Relaxed point defects in K2Cu2TiS4 (P42/mcm)

Each is one defect in a periodic cell, named by the atoms that it adds and removes. Nearby atoms may have rearranged, and its site needn't be the most stable one. Unless it was free, the lattice is the bulk crystal's, which may come from another functional.

S in place of one K atom (Cu16K15S33Ti8, charge -1), relaxed in r2SCAN:
72
Lattice="11.0639 0 0 0 11.0639 0 0 0 12.8646" pbc="T T T"
K 3.852 3.855 0.002
S 11.018 0.977 0.852
S 6.905 4.221 1.925
S 4.236 6.853 1.944
S 9.791 6.882 1.944
S 6.909 9.728 1.895
S 4.278 1.316 1.955
S 1.364 4.245 2.042
S 1.558 9.537 2.057
S 9.533 1.652 2.174
Ti 0.141 0.012 3.005
Cu 5.59 2.77 3.209
Ti 5.572 5.533 3.213
Cu 8.338 5.56 3.21
Cu 5.581 8.296 3.202
Cu 2.876 11.008 3.243
Cu 8.333 11.018 3.211
Ti 5.61 11.062 3.205
Ti 0.033 5.583 3.271
Cu 2.811 5.568 3.288
Cu 0.079 8.307 3.273
Cu 0.063 2.869 3.413
S 1.396 1.296 4.432
S 9.834 9.802 4.433
S 6.94 1.335 4.483
S 4.264 4.202 4.516
S 6.899 6.869 4.497
S 4.321 9.738 4.535
S 9.753 4.3 4.602
S 1.369 6.872 4.588
K 4.104 1.441 6.389
K 9.681 1.415 6.368
K 6.997 4.114 6.436
K 4.135 6.985 6.424
K 9.652 7.025 6.425
K 7.024 9.621 6.401
K 1.454 9.658 6.38
K 1.476 4.107 6.454
S 1.328 1.338 8.309
S 6.818 1.316 8.258
S 4.211 4.226 8.338
S 9.737 4.248 8.303
S 1.345 6.895 8.34
S 4.169 9.718 8.334
S 9.75 9.723 8.294
S 6.857 6.867 8.363
Cu 8.266 11.054 9.514
Cu 2.742 0.007 9.62
Ti 11.039 0.028 9.602
Cu 5.546 2.766 9.589
Cu 11.05 2.793 9.562
Ti 5.534 5.531 9.645
Cu 8.3 5.526 9.629
Ti 0.009 5.554 9.603
Cu 2.774 5.562 9.623
Cu 0.015 8.32 9.629
Cu 5.5 8.295 9.632
Ti 5.513 11.06 9.582
S 9.633 1.372 10.738
S 4.214 1.334 10.854
S 1.331 4.216 10.854
S 6.863 4.189 10.902
S 4.211 6.849 10.941
S 9.744 6.854 10.908
S 6.849 9.748 10.868
S 1.281 9.778 10.914
K 9.601 9.512 12.726
K 6.976 1.443 12.791
K 9.855 3.999 12.828
K 6.927 6.913 12.847
K 3.977 9.804 12.821
K 1.475 6.974 12.86

S in place of one K atom (Cu16K15S33Ti8, charge -3), loosely relaxed in r2SCAN:
72
Lattice="11.0639 0 0 0 11.0639 0 0 0 12.8646" pbc="T T T"
K 6.983 1.423 0.028
K 10.006 3.746 0.02
K 6.939 6.941 0.026
K 1.423 6.983 0.027
K 9.751 9.753 0.044
K 3.744 10.007 0.02
K 3.723 3.725 0.081
S 1.462 1.464 0.239
S 6.854 4.195 1.946
S 4.195 6.854 1.946
S 4.395 1.26 2.03
S 1.26 4.394 2.031
S 9.691 6.953 1.976
S 6.951 9.691 1.976
Ti 0.699 0.702 2.112
S 9.555 1.365 2.072
S 1.364 9.556 2.071
Ti 5.508 5.508 3.22
Cu 8.261 5.573 3.201
Cu 5.573 8.261 3.202
Cu 5.616 2.742 3.306
Cu 10.914 2.921 3.301
Cu 2.742 5.616 3.306
Ti 11.016 5.684 3.301
Cu 2.918 10.914 3.304
Ti 5.683 11.015 3.301
Cu 10.898 8.434 3.389
Cu 8.433 10.899 3.388
S 1.437 1.437 4.263
S 4.196 4.196 4.522
S 6.814 6.814 4.539
S 6.912 1.321 4.616
S 9.677 4.31 4.576
S 1.323 6.916 4.614
S 4.31 9.676 4.575
S 9.609 9.61 4.813
K 9.761 1.329 6.168
K 1.328 9.763 6.169
K 4.067 1.41 6.374
K 1.41 4.068 6.373
K 6.989 4.068 6.437
K 4.068 6.99 6.438
K 9.592 7.001 6.468
K 7.001 9.592 6.468
S 1.295 1.299 8.281
S 6.861 1.297 8.307
S 4.22 4.223 8.322
S 9.696 4.189 8.327
S 1.294 6.864 8.306
S 4.186 9.7 8.327
S 6.846 6.848 8.402
S 9.698 9.702 8.384
Cu 11.033 2.739 9.568
Cu 5.561 2.758 9.575
Ti 11.045 5.52 9.591
Cu 2.755 5.564 9.573
Cu 11.027 8.261 9.63
Cu 2.737 11.04 9.569
Ti 5.519 11.048 9.59
Cu 8.258 11.031 9.632
Ti 11.038 11.04 9.62
Ti 5.514 5.516 9.675
Cu 8.281 5.489 9.665
Cu 5.487 8.284 9.664
S 4.2 1.34 10.798
S 9.673 1.31 10.841
S 1.338 4.201 10.796
S 1.308 9.675 10.84
S 6.836 4.173 10.936
S 4.17 6.839 10.936
S 9.739 6.804 10.946
S 6.801 9.742 10.946

S in place of one K atom (Cu16K15S33Ti8, charge -2, atomic moments summing to 0.8 μB), loosely relaxed in r2SCAN:
72
Lattice="11.0639 0 0 0 11.0639 0 0 0 12.8646" pbc="T T T"
K 3.727 3.728 0.047
K 9.975 3.757 0
K 6.936 6.937 0.003
K 9.754 9.755 0.007
S 1.44 1.445 0.276
S 4.357 1.259 2.042
S 6.853 4.19 1.952
S 1.258 4.358 2.044
S 4.19 6.853 1.952
S 9.707 6.947 1.989
S 6.946 9.708 1.988
Ti 0.691 0.692 2.149
S 9.54 1.367 2.082
S 1.365 9.542 2.078
Ti 5.513 5.514 3.221
Cu 8.264 5.568 3.206
Cu 5.568 8.263 3.205
Cu 5.6 2.743 3.304
Cu 10.909 2.908 3.306
Cu 2.744 5.6 3.304
Ti 11.019 5.655 3.304
Cu 2.906 10.906 3.304
Ti 5.653 11.019 3.303
Cu 10.931 8.438 3.389
Cu 8.434 10.931 3.389
S 1.414 1.412 4.294
S 4.202 4.203 4.525
S 6.831 6.83 4.535
S 6.916 1.316 4.599
S 9.674 4.303 4.58
S 1.317 6.918 4.598
S 4.303 9.674 4.579
S 9.709 9.71 4.716
K 9.743 1.389 6.254
K 1.388 9.745 6.255
K 4.065 1.432 6.391
K 1.429 4.067 6.39
K 6.976 4.082 6.46
K 4.08 6.977 6.462
K 9.593 6.998 6.481
K 6.997 9.594 6.48
S 1.3 1.303 8.292
S 6.854 1.297 8.296
S 4.215 4.217 8.329
S 9.699 4.192 8.325
S 1.294 6.855 8.295
S 4.189 9.702 8.325
S 9.701 9.704 8.34
S 6.846 6.848 8.397
Cu 11.033 2.739 9.575
Cu 5.559 2.755 9.579
Ti 11.043 5.522 9.593
Cu 2.752 5.561 9.579
Cu 11.029 8.266 9.599
Cu 2.737 11.037 9.575
Ti 5.521 11.046 9.593
Cu 8.264 11.031 9.6
Ti 11.038 11.04 9.609
Ti 5.513 5.515 9.675
Cu 8.28 5.491 9.663
Cu 5.488 8.283 9.662
S 4.2 1.332 10.805
S 9.672 1.3 10.833
S 1.33 4.201 10.804
S 1.298 9.673 10.831
S 6.838 4.172 10.935
S 4.169 6.84 10.934
S 9.738 6.819 10.932
S 6.818 9.74 10.932
K 6.951 1.428 12.853
K 1.427 6.953 12.853
K 3.755 9.976 12.862

S in place of one Cu atom (Cu15K16S33Ti8, charge +1), relaxed in r2SCAN:
72
Lattice="11.0639 0 0 0 11.0639 0 0 0 12.8646" pbc="T T T"
K 6.967 6.957 0.04
S 9.512 1.024 1.798
S 4.182 1.359 1.909
S 1.863 4.528 1.917
S 1.29 9.653 1.905
S 6.887 4.214 1.993
S 9.849 6.683 1.969
S 4.189 6.879 1.992
S 6.744 9.682 1.964
S 0.572 3.031 2.413
Cu 2.664 0.073 3.148
Ti 10.952 10.981 3.076
Ti 5.458 0.006 3.219
Cu 5.526 2.782 3.236
Cu 0.027 8.188 3.239
Ti 0.02 5.353 3.332
Ti 5.557 5.552 3.251
Cu 8.324 5.57 3.312
Cu 5.419 8.325 3.291
Cu 8.208 10.928 3.254
Cu 2.859 5.746 3.518
S 1.232 1.585 4.096
S 6.819 1.292 4.497
S 6.838 6.924 4.518
S 9.769 9.703 4.503
S 4.056 9.818 4.504
S 4.245 4.223 4.579
S 1.242 6.827 4.642
S 9.636 4.379 4.762
K 9.579 1.491 6.384
K 4.131 1.464 6.475
K 6.958 4.126 6.496
K 4.124 6.979 6.524
K 9.594 6.999 6.536
K 1.439 9.537 6.497
K 6.947 9.626 6.452
K 1.422 4.134 6.561
S 1.319 1.315 8.275
S 9.715 9.724 8.343
S 6.865 1.327 8.356
S 4.2 4.21 8.406
S 9.742 4.197 8.427
S 1.339 6.843 8.433
S 6.862 6.861 8.4
S 4.215 9.717 8.352
Cu 2.761 -0.001 9.581
Cu 0.03 2.747 9.638
Cu 5.546 2.758 9.642
Cu 11.028 8.285 9.645
Ti 5.536 11.055 9.63
Cu 8.294 11.057 9.633
Ti 11.059 11.056 9.59
Ti 0.003 5.516 9.705
Cu 2.771 5.514 9.716
Ti 5.54 5.531 9.68
Cu 8.3 5.535 9.675
Cu 5.531 8.294 9.671
S 4.19 1.315 10.891
S 9.752 1.31 10.892
S 6.875 4.187 10.938
S 1.327 9.736 10.87
S 6.856 9.741 10.932
S 1.324 4.175 10.991
S 4.222 6.857 10.973
S 9.728 6.852 10.969
K 1.462 1.334 12.699
K 9.591 9.547 12.746
K 6.905 1.385 12.827
K 9.54 4.034 12.792
K 4.249 4.057 12.766
K 1.444 7.033 12.769
K 4.098 9.617 12.828

S in place of one Ti atom (Cu16K16S33Ti7, charge -2), loosely relaxed in r2SCAN:
72
Lattice="11.0639 0 0 0 11.0639 0 0 0 12.8646" pbc="T T T"
K 6.991 1.426 0.035
K 4.064 4.065 0.035
K 9.666 4.101 0.024
K 1.427 6.991 0.036
K 6.964 6.964 0.036
K 4.101 9.665 0.024
K 1.345 1.342 0.285
S 4.231 1.34 1.926
S 9.627 1.522 1.926
S 1.343 4.229 1.926
S 6.873 4.219 1.919
S 4.22 6.872 1.919
S 9.742 6.854 1.919
S 1.524 9.625 1.928
S 6.854 9.74 1.918
S 10.561 10.56 2.584
Ti 5.532 -0.001 3.207
Cu 5.552 2.774 3.202
Ti 0.001 5.531 3.207
Cu 2.776 5.548 3.203
Ti 5.541 5.54 3.207
Cu 8.306 5.549 3.223
Cu 5.551 8.304 3.223
Cu 2.737 0.069 3.281
Cu 0.072 2.736 3.279
Cu 11.061 8.353 3.301
Cu 8.354 11.059 3.299
S 6.853 1.328 4.51
S 4.223 4.22 4.488
S 9.737 4.229 4.506
S 6.848 6.845 4.513
S 1.332 6.851 4.51
S 4.232 9.735 4.507
S 1.494 1.493 4.589
S 9.491 9.488 4.666
K 9.803 1.301 6.105
K 1.302 9.802 6.105
K 4.055 1.433 6.373
K 1.434 4.052 6.374
K 7.003 4.053 6.403
K 9.646 6.928 6.444
K 4.053 7.002 6.404
K 6.93 9.644 6.444
S 1.33 1.334 8.392
S 6.855 1.335 8.367
S 4.206 4.209 8.368
S 9.739 4.189 8.375
S 1.332 6.86 8.369
S 6.852 6.854 8.372
S 4.184 9.741 8.375
S 9.736 9.741 8.385
Ti 5.522 0.008 9.644
Cu 8.298 0.02 9.643
Ti 0.007 5.525 9.646
Cu 8.298 5.517 9.645
Cu 0.014 8.302 9.644
Cu 5.514 8.3 9.644
Ti 0.004 0.006 9.659
Cu 2.762 0.012 9.664
Cu 0.008 2.765 9.665
Cu 5.529 2.766 9.651
Cu 2.764 5.534 9.651
Ti 5.529 5.53 9.656
S 4.206 1.333 10.942
S 9.737 1.331 10.944
S 1.332 4.208 10.942
S 6.853 4.206 10.94
S 4.205 6.855 10.941
S 9.735 6.852 10.922
S 1.33 9.74 10.943
S 6.851 9.737 10.919
K 9.585 9.586 12.767

S in place of one Ti atom (Cu16K16S33Ti7, charge -4), relaxed in r2SCAN:
72
Lattice="11.0639 0 0 0 11.0639 0 0 0 12.8646" pbc="T T T"
K 6.88 1.493 0.019
K 4.038 4 0.099
K 1.52 6.995 0.106
K 6.938 6.963 0.095
K 3.991 9.691 0.078
K 1.036 1.29 0.665
S 9.225 0.46 1.528
S 4.197 1.291 1.927
S 6.784 4.238 1.947
S 9.699 6.847 1.904
S 1.454 9.546 1.851
S 6.621 9.545 1.89
S 1.395 4.347 1.954
S 4.178 6.82 1.957
S 9.536 2.345 2.274
Cu 8.433 10.129 3.098
Cu 5.461 2.746 3.234
Ti 0.016 5.64 3.246
Cu 8.279 5.561 3.24
Cu 11.04 8.447 3.213
Cu 2.639 11.004 3.22
Ti 5.499 11.015 3.234
Ti 5.498 5.523 3.267
Cu 2.769 5.582 3.313
Cu 5.39 8.253 3.305
Cu 0.351 2.898 3.43
S 1.357 6.918 4.549
S 6.689 1.338 4.58
S 1.567 1.463 4.622
S 4.192 4.211 4.569
S 9.792 4.411 4.645
S 6.811 6.837 4.567
S 4.158 9.732 4.562
S 9.596 9.368 4.765
K 9.684 1.259 5.514
K 1.281 9.804 6.097
K 4.084 1.394 6.414
K 1.46 4.032 6.4
K 7.029 4.028 6.387
K 4.068 7.013 6.404
K 7.006 9.639 6.4
K 9.688 6.93 6.517
S 1.416 1.329 8.372
S 6.947 1.316 8.406
S 4.269 4.194 8.385
S 9.799 4.159 8.399
S 1.411 6.818 8.352
S 6.908 6.831 8.39
S 4.301 9.713 8.377
S 9.797 9.74 8.392
Ti 0.079 5.5 9.636
Cu 8.349 5.485 9.645
Cu 0.093 8.281 9.59
Ti 0.089 11.061 9.638
Cu 2.849 11.056 9.616
Cu 0.085 2.741 9.666
Cu 5.586 2.741 9.651
Cu 2.828 5.512 9.669
Ti 5.583 5.516 9.674
Cu 5.605 8.282 9.683
Ti 5.614 11.044 9.672
Cu 8.382 11.058 9.7
S 4.262 1.31 10.926
S 9.797 6.841 10.871
S 1.432 9.698 10.87
S 9.848 1.311 10.952
S 1.393 4.197 10.951
S 6.901 4.191 10.953
S 4.26 6.841 10.955
S 6.929 9.72 10.964
K 9.685 4.228 12.758
K 9.944 9.335 12.758

S in place of one Ti atom (Cu16K16S33Ti7, charge -1, atomic moments summing to 0.8 μB), relaxed in r2SCAN:
72
Lattice="11.0639 0 0 0 11.0639 0 0 0 12.8646" pbc="T T T"
K 4.11 4.111 0.02
K 6.935 6.934 0.023
K 7.045 1.429 0.053
K 1.43 7.052 0.056
S 1.512 10.08 1.848
S 4.268 1.397 1.897
S 10.077 1.471 1.867
S 6.896 4.217 1.918
S 1.398 4.262 1.897
S 4.22 6.896 1.92
S 9.721 6.889 1.929
S 6.898 9.724 1.932
S 10.609 10.572 2.128
Ti 5.538 0.023 3.175
Cu 5.579 2.788 3.214
Ti 0.023 5.531 3.174
Ti 5.551 5.55 3.197
Cu 8.32 5.54 3.222
Cu 2.788 5.58 3.215
Cu 5.548 8.32 3.221
Cu 2.724 0.239 3.321
Cu 0.237 2.716 3.314
Cu 10.58 8.126 3.634
Cu 8.137 10.602 3.629
S 9.77 4.179 4.44
S 4.188 9.769 4.442
S 6.873 1.303 4.498
S 4.236 4.236 4.488
S 1.298 6.872 4.496
S 6.856 6.852 4.506
S 1.48 1.479 4.676
S 9.577 9.581 4.946
K 9.755 1.354 6.226
K 1.355 9.754 6.223
K 4.107 1.445 6.41
K 1.443 4.106 6.409
K 7.003 4.058 6.397
K 4.057 7.002 6.396
K 9.595 6.9 6.523
K 6.9 9.596 6.521
S 1.307 1.312 8.4
S 6.846 1.335 8.357
S 4.205 4.21 8.358
S 9.731 4.167 8.36
S 6.844 6.846 8.386
S 1.329 6.851 8.358
S 4.162 9.734 8.36
S 9.71 9.714 8.473
Ti 5.498 0.011 9.618
Cu 5.527 2.766 9.64
Ti 0.007 5.501 9.619
Cu 2.762 5.533 9.64
Cu 8.285 5.48 9.638
Cu 5.479 8.289 9.638
Cu 8.266 0.036 9.657
Cu 11.049 2.747 9.657
Ti 5.519 5.522 9.661
Cu 0.03 8.27 9.661
Cu 2.743 11.054 9.656
Ti 11.051 11.054 9.687
S 4.196 1.335 10.92
S 1.332 4.2 10.919
S 6.844 4.19 10.944
S 4.189 6.848 10.944
S 9.737 6.795 10.916
S 6.795 9.741 10.913
S 9.719 1.33 10.963
S 1.327 9.723 10.962
K 9.459 9.467 12.495
K 1.5 1.506 12.798
K 9.677 4.125 12.845
K 4.135 9.675 12.839

S in place of one Ti atom (Cu16K16S33Ti7, charge -3, atomic moments summing to 0.8 μB), loosely relaxed in r2SCAN:
72
Lattice="11.0639 0 0 0 11.0639 0 0 0 12.8646" pbc="T T T"
K 7.018 1.405 0.089
K 4.066 4.007 0.067
K 1.49 6.996 0.101
K 6.938 6.951 0.08
K 3.986 9.682 0.056
K 1.139 1.35 0.481
S 9.464 0.35 1.676
S 1.376 9.616 1.847
S 4.185 1.295 1.923
S 6.818 4.22 1.946
S 4.192 6.816 1.938
S 9.697 6.847 1.903
S 6.64 9.585 1.892
S 1.374 4.32 1.972
S 9.565 2.283 2.235
Cu 5.488 2.733 3.216
Cu 8.289 5.547 3.243
Ti 0.013 5.643 3.244
Cu 11.039 8.485 3.216
Cu 8.352 10.19 3.196
Cu 2.56 11.005 3.194
Ti 5.465 11.02 3.234
Ti 5.512 5.514 3.25
Cu 2.776 5.577 3.298
Cu 5.41 8.251 3.298
Cu 0.325 2.867 3.457
S 6.741 1.298 4.531
S 4.205 4.195 4.54
S 6.815 6.832 4.548
S 1.364 6.934 4.516
S 4.135 9.719 4.536
S 1.553 1.448 4.617
S 9.797 4.402 4.642
S 9.6 9.365 4.769
K 9.714 1.25 5.727
K 1.295 9.781 6.143
K 4.097 1.395 6.414
K 1.477 4.048 6.41
K 7.025 4.026 6.391
K 4.072 7.003 6.408
K 6.997 9.611 6.421
K 9.683 6.921 6.537
S 1.406 6.835 8.348
S 1.391 1.341 8.375
S 6.93 1.323 8.392
S 4.261 4.198 8.381
S 9.795 4.156 8.39
S 6.906 6.836 8.387
S 4.272 9.733 8.381
S 9.786 9.755 8.396
Ti 0.071 0.009 9.648
Cu 2.831 0.019 9.634
Ti 0.075 5.504 9.623
Cu 8.345 5.479 9.641
Cu 0.084 8.29 9.591
Cu 8.364 0.011 9.69
Cu 0.072 2.751 9.679
Cu 5.581 2.75 9.654
Cu 2.823 5.526 9.663
Ti 5.579 5.52 9.67
Cu 5.587 8.291 9.666
Ti 5.598 11.057 9.67
S 4.266 1.32 10.946
S 9.792 6.839 10.861
S 1.412 9.715 10.881
S 9.824 1.322 10.965
S 1.389 4.209 10.951
S 6.897 4.191 10.956
S 4.256 6.85 10.951
S 6.918 9.722 10.952
K 9.677 4.248 12.746
K 9.835 9.324 12.666

S in place of one Ti atom (Cu16K16S33Ti7, charge +1, atomic moments summing to 0.8 μB), relaxed in r2SCAN:
72
Lattice="11.0639 0 0 0 11.0639 0 0 0 12.8646" pbc="T T T"
S 6.884 4.201 1.929
S 9.805 6.845 1.94
S 4.203 6.883 1.929
S 6.847 9.805 1.941
S 4.135 1.351 1.956
S 1.353 4.134 1.953
S 9.907 1.349 2.137
S 1.35 9.906 2.136
S 10.392 10.39 2.397
Ti 5.456 0.023 3.229
Cu 8.14 0.15 3.228
Cu 5.503 2.793 3.199
Ti 0.024 5.455 3.227
Cu 2.794 5.502 3.198
Cu 8.33 5.535 3.217
Ti 5.554 5.552 3.201
Cu 0.154 8.138 3.222
Cu 5.538 8.328 3.217
Cu 2.632 0.226 3.389
Cu 0.229 2.631 3.388
S 9.953 9.952 4.355
S 6.775 1.365 4.534
S 4.234 4.233 4.502
S 9.743 4.161 4.493
S 1.367 6.774 4.532
S 6.888 6.885 4.473
S 4.163 9.74 4.493
S 1.436 1.435 4.769
K 9.676 1.488 6.431
K 6.96 4.104 6.448
K 4.103 6.96 6.449
K 1.488 9.676 6.431
K 4.108 1.468 6.514
K 1.468 4.107 6.514
K 9.632 6.908 6.455
K 6.908 9.632 6.455
S 9.744 9.747 8.294
S 1.334 1.335 8.446
S 6.851 1.334 8.356
S 4.197 4.199 8.376
S 9.734 4.174 8.365
S 1.332 6.853 8.356
S 6.851 6.852 8.354
S 4.173 9.736 8.366
Ti 5.514 0.003 9.623
Ti 0.001 5.516 9.622
Cu 2.761 5.53 9.65
Ti 5.527 5.529 9.646
Cu 8.286 5.504 9.62
Cu 5.504 8.288 9.62
Cu 11.056 8.289 9.596
Cu 8.288 11.06 9.597
Cu 5.53 2.764 9.651
Cu 11.041 2.755 9.693
Cu 2.754 11.043 9.693
Ti 11.052 11.053 9.651
S 4.21 1.318 10.941
S 9.708 1.294 10.948
S 1.316 4.212 10.941
S 6.854 4.201 10.929
S 9.723 6.834 10.886
S 4.2 6.856 10.928
S 1.293 9.708 10.946
S 6.834 9.725 10.886
K 9.478 9.479 12.511
K 6.936 1.447 12.824
K 1.455 1.454 12.817
K 4.103 4.103 12.842
K 9.627 4.126 12.807
K 1.447 6.938 12.823
K 4.125 9.628 12.807
K 6.926 6.927 12.852

K in place of one S atom (Cu16K17S31Ti8, charge +1), relaxed in r2SCAN:
72
Lattice="11.0639 0 0 0 11.0639 0 0 0 12.8646" pbc="T T T"
K 6.95 6.949 0.042
S 9.524 1.261 1.781
S 1.246 9.57 1.776
S 4.135 1.282 1.96
S 1.273 4.111 1.991
S 6.805 4.157 1.953
S 4.147 6.811 1.959
S 9.703 6.794 1.958
S 6.793 9.707 1.964
Cu 2.848 10.636 2.883
Ti 10.893 10.931 2.897
Cu 10.653 2.804 2.954
Ti 5.514 5.521 3.229
Cu 8.263 5.477 3.22
Cu 11.016 8.235 3.243
Cu 5.474 8.27 3.22
Cu 5.516 2.744 3.276
Cu 2.734 5.507 3.281
Ti 11.029 5.499 3.256
Ti 5.499 11.04 3.253
Cu 8.215 11.021 3.262
K 2.187 2.133 4.298
S 6.824 1.301 4.543
S 9.705 4.137 4.521
S 1.291 6.839 4.531
S 6.849 6.853 4.486
S 4.124 9.719 4.51
S 9.783 9.79 4.519
S 4.234 4.234 4.608
K 9.543 1.426 6.428
K 9.592 7.002 6.442
K 1.415 9.535 6.433
K 7.003 9.593 6.442
K 7 4.136 6.471
K 4.132 6.998 6.473
K 4.339 1.425 6.693
K 1.41 4.339 6.667
S 1.348 1.344 8.188
S 9.734 9.729 8.341
S 6.913 1.341 8.427
S 4.216 4.214 8.402
S 9.742 4.251 8.366
S 1.342 6.905 8.424
S 6.87 6.864 8.374
S 4.258 9.739 8.363
Ti 0.03 0.024 9.549
Cu 2.789 0.041 9.555
Cu 0.045 2.782 9.558
Ti 5.565 0 9.679
Cu 5.557 2.777 9.688
Ti 5.548 5.544 9.675
Ti 0.003 5.558 9.681
Cu 2.779 5.551 9.685
Cu 8.306 5.559 9.662
Cu 5.565 8.3 9.659
Cu 11.047 8.328 9.661
Cu 8.333 11.042 9.661
S 1.353 9.791 10.849
S 4.195 1.33 10.914
S 9.796 1.345 10.852
S 1.333 4.191 10.918
S 6.876 4.222 10.954
S 4.223 6.873 10.95
S 9.736 6.878 10.953
S 6.882 9.732 10.953
K 9.584 9.583 12.748
K 1.408 1.411 12.794
K 6.894 1.418 12.841
K 4.078 4.083 12.847
K 9.593 4.084 12.796
K 4.092 9.587 12.771
K 1.414 6.898 12.854

K in place of one S atom (Cu16K17S31Ti8, charge +3), loosely relaxed in r2SCAN:
72
Lattice="11.0639 0 0 0 11.0639 0 0 0 12.8646" pbc="T T T"
S 9.628 1.239 1.828
S 1.237 9.633 1.824
S 4.167 1.256 1.948
S 6.862 4.184 1.934
S 4.183 6.858 1.936
S 1.258 4.164 1.955
S 9.745 6.871 2.011
S 6.873 9.739 2.008
Cu 2.948 10.538 2.848
Cu 10.541 2.947 2.853
Ti 10.986 10.988 3.016
Cu 5.574 2.766 3.244
Ti 5.549 5.547 3.187
Cu 8.314 5.494 3.22
Cu 2.766 5.569 3.25
Cu 5.501 8.309 3.219
Ti -0.001 5.548 3.283
Cu 0.002 8.298 3.285
Ti 5.548 11.06 3.276
Cu 8.299 11.055 3.284
K 2.219 2.21 4.158
S 6.866 1.335 4.535
S 9.737 4.162 4.549
S 1.339 6.867 4.542
S 6.875 6.87 4.459
S 4.163 9.734 4.543
S 4.255 4.251 4.556
S 9.873 9.869 4.565
K 6.979 4.155 6.505
K 4.154 6.976 6.506
K 9.593 6.987 6.526
K 6.987 9.593 6.523
K 9.48 1.495 6.604
K 1.497 9.479 6.606
K 4.325 1.454 6.727
K 1.452 4.323 6.726
S 1.339 1.338 8.194
S 6.901 1.345 8.441
S 4.215 4.216 8.403
S 9.738 4.25 8.38
S 1.344 6.898 8.441
S 6.871 6.872 8.381
S 4.251 9.738 8.378
S 9.73 9.729 8.353
Ti 0.023 0.021 9.566
Cu 2.78 0.041 9.568
Cu 0.039 2.779 9.568
Ti 5.557 0.002 9.686
Cu 5.547 2.782 9.692
Cu 2.782 5.546 9.692
Ti 5.547 5.547 9.672
Ti 0.002 5.555 9.688
Cu 8.302 5.563 9.667
Cu 5.562 8.302 9.667
Cu 11.046 8.324 9.672
Cu 8.326 11.045 9.672
S 4.188 1.337 10.913
S 9.787 1.348 10.868
S 1.335 4.189 10.918
S 6.874 4.221 10.946
S 4.22 6.873 10.946
S 1.351 9.785 10.866
S 9.735 6.881 10.957
S 6.881 9.734 10.956
K 1.456 1.457 12.678
K 9.582 4.141 12.705
K 4.14 9.578 12.701
K 9.586 9.585 12.678
K 6.917 1.448 12.793
K 4.107 4.109 12.811
K 1.446 6.916 12.797
K 6.962 6.96 12.847

K in place of one S atom (Cu16K17S31Ti8, charge +2, atomic moments summing to 0.7 μB), relaxed in r2SCAN:
72
Lattice="11.0639 0 0 0 11.0639 0 0 0 12.8646" pbc="T T T"
K 6.951 6.951 0.024
S 9.558 1.233 1.805
S 1.229 9.562 1.803
S 4.132 1.238 1.948
S 1.237 4.131 1.951
S 6.812 4.152 1.95
S 4.149 6.815 1.952
S 9.707 6.828 2.001
S 6.828 9.709 2
Cu 10.516 2.912 2.835
Cu 2.912 10.514 2.831
Ti 10.928 10.932 2.968
Ti 5.509 5.511 3.219
Cu 8.264 5.475 3.223
Cu 5.477 8.266 3.222
Cu 5.516 2.735 3.263
Cu 2.733 5.514 3.264
Ti 11.03 5.512 3.272
Cu 11.031 8.244 3.299
Ti 5.51 11.032 3.27
Cu 8.242 11.031 3.301
K 2.148 2.141 4.169
S 6.823 1.308 4.547
S 9.703 4.136 4.533
S 1.307 6.825 4.547
S 6.84 6.84 4.484
S 4.135 9.704 4.531
S 4.21 4.21 4.58
S 9.811 9.812 4.559
K 9.491 1.462 6.531
K 6.975 4.14 6.49
K 4.139 6.976 6.492
K 9.587 6.986 6.481
K 1.46 9.491 6.53
K 6.985 9.588 6.479
K 4.322 1.449 6.708
K 1.447 4.322 6.705
S 1.339 1.338 8.175
S 9.727 9.725 8.342
S 6.905 1.343 8.43
S 4.218 4.218 8.402
S 9.741 4.252 8.367
S 1.342 6.903 8.43
S 6.871 6.871 8.378
S 4.254 9.741 8.365
Ti 0.024 0.022 9.546
Cu 2.783 0.044 9.554
Cu 0.044 2.78 9.554
Ti 5.56 0.002 9.68
Cu 5.554 2.78 9.686
Ti 5.549 5.548 9.675
Ti 0.003 5.557 9.681
Cu 2.781 5.552 9.686
Cu 8.306 5.562 9.661
Cu 5.564 8.304 9.661
Cu 11.045 8.326 9.665
Cu 8.328 11.043 9.664
S 4.19 1.335 10.91
S 9.793 1.347 10.851
S 1.335 4.188 10.911
S 6.876 4.222 10.95
S 4.223 6.875 10.949
S 1.35 9.792 10.851
S 9.737 6.88 10.954
S 6.881 9.736 10.954
K 1.428 1.427 12.717
K 9.577 4.123 12.723
K 4.124 9.577 12.72
K 9.587 9.588 12.705
K 6.898 1.426 12.818
K 4.094 4.095 12.816
K 1.425 6.899 12.818
